Relaxed surfaces of InGaAs2 (I-42d)

Miller indices refer to the conventional cell with roughly a = 5.9 Å, c = 11.7 Å. A slab's termination, or an adsorbate's site, needn't be the most stable one. Unless it was free, the lattice is the bulk crystal's, which may come from another functional.

A (110) slab (12 As, 6 Ga and 6 In atoms), relaxed in r2SCAN:
24
Lattice="7.1863 0 0 -2.345 6.7929 0 0 0 24.98" pbc="T T F"
As -1.258 5.876 6.928
As 3.6 2.719 7.132
In 3.326 0.173 7.722
Ga 5.771 3.616 7.762
In -2.263 6.719 9.246
As 0.16 2.567 9.274
Ga 2.516 3.333 9.265
As 2.473 5.79 9.517
As 3.611 2.407 11.305
In -1.105 3.335 11.487
As -1.023 5.98 11.493
Ga 1.33 6.737 11.507
In 2.488 3.335 13.493
As 2.57 5.98 13.487
Ga -2.264 6.737 13.473
As 0.018 2.407 13.675
As -1.12 5.79 15.463
As 3.753 2.567 15.706
Ga -1.077 3.333 15.715
In 1.33 6.719 15.734
Ga 2.178 3.616 17.219
In 6.919 0.173 17.258
As 0.007 2.719 17.848
As 2.335 5.876 18.052

A (102) slab (20 As, 10 Ga and 10 In atoms), relaxed in r2SCAN:
40
Lattice="5.8984 0 0 0 16.6178 0 0 0 22.8609" pbc="T T F"
As 4.406 2.251 6.941
As 4.516 6.232 7.042
As 4.196 14.527 7.038
As 4.301 10.203 7.148
In 5.582 0.03 7.662
In 5.588 12.412 7.696
Ga 5.593 4.19 7.765
Ga 5.598 8.265 7.8
In 3.106 2.074 9.267
In 3.085 6.22 9.286
As 1.59 8.393 9.298
Ga 3.076 10.365 9.288
As 1.744 12.447 9.31
Ga 3.106 14.52 9.259
As 1.467 4.142 9.412
As 1.625 16.501 9.409
As 4.508 14.626 11.318
As 4.668 2.045 11.43
As 4.349 10.353 11.43
In 0.098 12.436 11.388
Ga 0.124 16.59 11.379
Ga 0.124 4.117 11.482
As 4.508 6.081 11.543
In 0.098 8.27 11.473
As 1.467 16.564 13.449
As 1.625 4.206 13.452
In 3.106 2.015 13.594
Ga 3.106 6.186 13.602
As 1.744 8.26 13.551
Ga 3.076 10.342 13.573
As 1.59 12.314 13.563
In 3.085 14.487 13.575
Ga 5.598 12.442 15.061
Ga 5.593 16.517 15.096
In 5.582 4.059 15.199
In 5.588 8.295 15.165
As 4.301 10.503 15.713
As 4.196 6.18 15.823
As 4.516 14.475 15.819
As 4.406 1.838 15.92

A (001) slab (12 As, 6 Ga and 6 In atoms), relaxed in r2SCAN with the first 14 atoms held:
24
Lattice="5.8984 0 0 0 5.8984 0 0 0 31.8963" pbc="T T F"
As 4.424 1.324 11.559
As 1.475 4.574 11.559
Ga 0 0 13.022
In 2.949 2.949 13.022
As 1.324 1.475 14.485
As 4.574 4.424 14.485
In 2.949 0 15.948
Ga 0 2.949 15.948
As 4.424 1.625 17.411
As 1.475 4.273 17.411
In 0 0 18.874
Ga 2.949 2.949 18.874
As 1.625 1.475 20.337
As 4.273 4.424 20.337
In 0 0 8.268
As 1.841 1.662 8.52
As 4.057 4.236 8.52
Ga 2.949 0 10.073
In 0 2.949 10.07
Ga 2.949 0 21.812
In 0 2.949 21.826
As 4.196 1.522 23.396
As 1.703 4.376 23.396
Ga 0 0 23.495

A (211) slab (16 As, 8 Ga and 8 In atoms), relaxed in r2SCAN with the first 12 atoms held:
32
Lattice="7.1863 0 0 -0.0757 11.0099 0 0 0 24.3772" pbc="T T F"
In 2.345 6.287 10.387
As 7.068 7.193 10.643
Ga 1.172 2.353 11.03
As 6.019 3.099 11.22
Ga 7.111 9.43 11.673
As 4.771 10.095 12.061
In 5.938 5.497 12.317
As 3.475 6.322 12.77
In 4.766 1.563 12.96
As 2.302 2.47 13.216
Ga 3.517 8.64 13.603
As 1.178 9.386 13.793
As 5.632 4.779 7.376
In 0.638 3.434 7.716
As 4.444 0.88 7.836
In 6.993 0.778 8.127
As 3.409 7.79 8.486
Ga 5.486 6.687 8.829
Ga 4.746 3.066 8.993
As 2.463 3.826 9.54
In 3.622 10.141 9.647
As 1.114 10.989 10.215
Ga 2.417 4.638 14.336
As -0.027 5.413 14.741
In 1.428 0.769 14.946
In 6.632 7.981 15.183
As 6.138 1.541 15.264
Ga 5.559 3.823 15.686
As 4.287 8.743 16.021
Ga 4.444 0.165 16.224
As 3.349 4.005 16.605
As 2.727 1.613 17.121
